Relaxed surfaces of CaNiGe2 (Cmcm)

Miller indices refer to the conventional cell with roughly a = 4.2 Å, b = 17.1 Å, c = 4.1 Å. A slab's termination, or an adsorbate's site, needn't be the most stable one. Unless it was free, the lattice is the bulk crystal's, which may come from another functional.

A (131) slab (8 Ca, 16 Ge and 8 Ni atoms), relaxed in RPBE:
32
Lattice="5.9667 0 0 1.2925 9.8035 0 0 0 24.4929" pbc="T T F"
Ni 5.371 4.592 7.942
Ge 6.789 8.728 7.926
Ge 1.015 2.847 8.248
Ge 3.814 2.847 8.236
Ca 2.29 5.794 8.193
Ge 5.229 6.875 8.465
Ca 3.737 9.779 8.461
Ni 5.395 1.083 8.898
Ni 2.471 3.349 10.244
Ge 3.816 7.484 10.594
Ge 4.002 1.542 10.846
Ge 0.96 1.555 10.803
Ca 5.421 4.428 10.763
Ca 6.783 8.468 11.126
Ge 2.471 5.422 11.313
Ni 3.796 9.634 11.701
Ni 5.553 1.818 12.792
Ge 0.911 6.03 13.18
Ca 2.566 2.984 13.366
Ge 4.054 0.107 13.647
Ge 1.13 0.093 13.69
Ca 3.927 7.024 13.73
Ge 5.532 3.968 13.899
Ni 6.878 8.103 14.249
Ni 2.661 0.566 15.595
Ca 5.612 1.673 16.032
Ge 4.119 4.577 16.028
Ge 2.367 8.605 16.245
Ca 1.091 5.658 16.3
Ge 5.535 8.606 16.257
Ge 2.559 2.724 16.567
Ni 3.977 6.86 16.551

A (131) slab with S added as an adsorbate (16 Ca, 32 Ge, 16 Ni and 1 S atoms), relaxed in RPBE with the first 32 atoms held:
65
Lattice="-4.6742 9.8035 0 -11.9335 0 0 0 0 24.4929" pbc="T T F"
Ni -12.529 4.592 6.692
Ni -6.562 4.592 6.692
Ge -11.111 8.728 6.676
Ge -5.144 8.728 6.676
Ca -9.643 5.794 6.943
Ca -3.676 5.794 6.943
Ge -10.919 2.847 6.998
Ge -8.12 2.847 6.986
Ge -4.952 2.847 6.998
Ge -2.153 2.847 6.986
Ge -12.671 6.875 7.215
Ge -6.704 6.875 7.215
Ca -14.163 9.779 7.211
Ca -8.197 9.779 7.211
Ni -6.538 1.083 7.648
Ni -0.571 1.083 7.648
Ni -9.463 3.349 8.994
Ni -3.496 3.349 8.994
Ge -14.084 7.484 9.344
Ge -8.117 7.484 9.344
Ca -12.479 4.428 9.513
Ca -6.512 4.428 9.513
Ge -7.931 1.542 9.596
Ge -1.964 1.542 9.596
Ge -10.974 1.555 9.553
Ge -5.007 1.555 9.553
Ca -11.118 8.468 9.876
Ca -5.151 8.468 9.876
Ge -9.463 5.422 10.063
Ge -3.496 5.422 10.063
Ni -14.105 9.634 10.451
Ni -8.138 9.634 10.451
Ni -6.392 1.822 11.537
Ni -12.331 1.833 11.56
Ge -5.049 6.022 11.943
Ge -10.984 5.996 11.967
Ca -9.379 2.946 12.132
Ca -3.407 2.997 12.1
Ge -7.852 0.082 12.396
Ge -4.817 0.118 12.438
Ge -1.9 0.128 12.406
Ge -10.813 0.09 12.455
Ca -13.961 7.049 12.451
Ca -7.994 7.028 12.477
Ge -6.425 3.96 12.639
Ge -12.389 3.997 12.654
Ni -10.942 8.091 12.948
Ni -5.086 8.102 12.972
Ni -3.278 0.657 14.341
Ni -9.252 0.405 14.389
Ge -7.803 4.589 14.728
Ge -13.827 4.717 14.719
Ca -6.214 1.658 14.784
Ca -12.271 1.773 14.954
Ge -15.652 8.608 14.984
Ge -12.21 8.577 14.959
Ge -9.492 8.634 14.997
Ge -6.422 8.656 15.017
Ca -4.91 5.675 15.076
Ca -10.824 5.621 15.182
Ge -3.415 2.842 15.27
Ni -7.926 6.855 15.285
Ni -13.922 7.02 15.275
Ge -9.087 2.506 15.456
S -10.753 3.322 16.741

A (131) slab with S added as an adsorbate (16 Ca, 32 Ge, 16 Ni and 1 S atoms), relaxed in RPBE with the first 32 atoms held:
65
Lattice="-4.6742 9.8035 0 -11.9335 0 0 0 0 24.4929" pbc="T T F"
Ni -12.529 4.592 6.692
Ni -6.562 4.592 6.692
Ge -11.111 8.728 6.676
Ge -5.144 8.728 6.676
Ca -9.643 5.794 6.943
Ca -3.676 5.794 6.943
Ge -10.919 2.847 6.998
Ge -8.12 2.847 6.986
Ge -4.952 2.847 6.998
Ge -2.153 2.847 6.986
Ge -12.671 6.875 7.215
Ge -6.704 6.875 7.215
Ca -14.163 9.779 7.211
Ca -8.197 9.779 7.211
Ni -6.538 1.083 7.648
Ni -0.571 1.083 7.648
Ni -9.463 3.349 8.994
Ni -3.496 3.349 8.994
Ge -14.084 7.484 9.344
Ge -8.117 7.484 9.344
Ca -12.479 4.428 9.513
Ca -6.512 4.428 9.513
Ge -7.931 1.542 9.596
Ge -1.964 1.542 9.596
Ge -10.974 1.555 9.553
Ge -5.007 1.555 9.553
Ca -11.118 8.468 9.876
Ca -5.151 8.468 9.876
Ge -9.463 5.422 10.063
Ge -3.496 5.422 10.063
Ni -14.105 9.634 10.451
Ni -8.138 9.634 10.451
Ni -12.358 1.815 11.54
Ni -6.406 1.829 11.517
Ge -5.071 6.035 11.932
Ge -10.98 6.04 12.007
Ca -9.366 2.978 12.113
Ca -3.398 2.961 12.113
Ge -10.805 0.1 12.426
Ge -7.873 0.084 12.4
Ge -4.87 0.098 12.374
Ge -1.936 0.102 12.4
Ca -13.964 7.007 12.467
Ca -8.02 7.023 12.541
Ge -6.375 3.949 12.63
Ge -12.361 3.955 12.662
Ni -5.054 8.111 13.009
Ni -10.976 8.102 13.156
Ni -3.345 0.492 14.34
Ni -9.308 0.602 14.314
Ge -13.819 4.508 14.747
Ge -7.8 4.539 14.696
Ca -12.317 1.605 14.78
Ca -6.346 1.649 14.761
Ge -6.483 8.503 14.992
Ge -15.507 8.585 14.972
Ge -12.509 8.601 15
Ca -4.894 5.635 15.065
Ca -10.889 5.612 15.208
Ge -9.6 8.691 15.165
Ge -9.381 2.729 15.309
Ge -3.436 2.659 15.298
Ni -13.976 6.778 15.289
Ni -7.899 6.706 15.57
S -9.509 7.226 16.964

A (131) slab (16 Ca, 32 Ge and 16 Ni atoms), relaxed in RPBE with the first 32 atoms held:
64
Lattice="-4.6742 9.8035 0 -11.9335 0 0 0 0 24.4929" pbc="T T F"
Ni -12.529 4.592 6.692
Ni -6.562 4.592 6.692
Ge -11.111 8.728 6.676
Ge -5.144 8.728 6.676
Ca -9.643 5.794 6.943
Ca -3.676 5.794 6.943
Ge -10.919 2.847 6.998
Ge -8.12 2.847 6.986
Ge -4.952 2.847 6.998
Ge -2.153 2.847 6.986
Ge -12.671 6.875 7.215
Ge -6.704 6.875 7.215
Ca -14.163 9.779 7.211
Ca -8.197 9.779 7.211
Ni -6.538 1.083 7.648
Ni -0.571 1.083 7.648
Ni -9.463 3.349 8.994
Ni -3.496 3.349 8.994
Ge -14.084 7.484 9.344
Ge -8.117 7.484 9.344
Ca -12.479 4.428 9.513
Ca -6.512 4.428 9.513
Ge -7.931 1.542 9.596
Ge -1.964 1.542 9.596
Ge -10.974 1.555 9.553
Ge -5.007 1.555 9.553
Ca -11.118 8.468 9.876
Ca -5.151 8.468 9.876
Ge -9.463 5.422 10.063
Ge -3.496 5.422 10.063
Ni -14.105 9.634 10.451
Ni -8.138 9.634 10.451
Ni -12.344 1.816 11.55
Ni -6.386 1.809 11.539
Ge -11.021 6.025 11.931
Ge -5.052 6.023 11.937
Ca -9.373 2.966 12.128
Ca -3.397 2.989 12.116
Ge -10.812 0.076 12.441
Ge -7.879 0.099 12.404
Ge -4.83 0.099 12.444
Ge -1.923 0.108 12.4
Ca -13.973 7.027 12.48
Ca -8.004 7.015 12.48
Ge -6.401 3.952 12.649
Ge -12.37 3.977 12.659
Ni -10.996 8.101 12.989
Ni -5.087 8.097 12.997
Ni -3.309 0.615 14.345
Ni -9.276 0.494 14.371
Ca -12.308 1.681 14.784
Ca -6.306 1.662 14.788
Ge -7.821 4.526 14.782
Ge -13.777 4.63 14.801
Ge -15.602 8.592 14.991
Ge -12.297 8.587 14.995
Ge -9.52 8.609 15.004
Ge -6.448 8.616 15.02
Ca -10.818 5.643 15.051
Ca -4.899 5.658 15.061
Ge -9.363 2.663 15.338
Ge -3.42 2.778 15.3
Ni -7.955 6.807 15.288
Ni -13.928 6.928 15.305
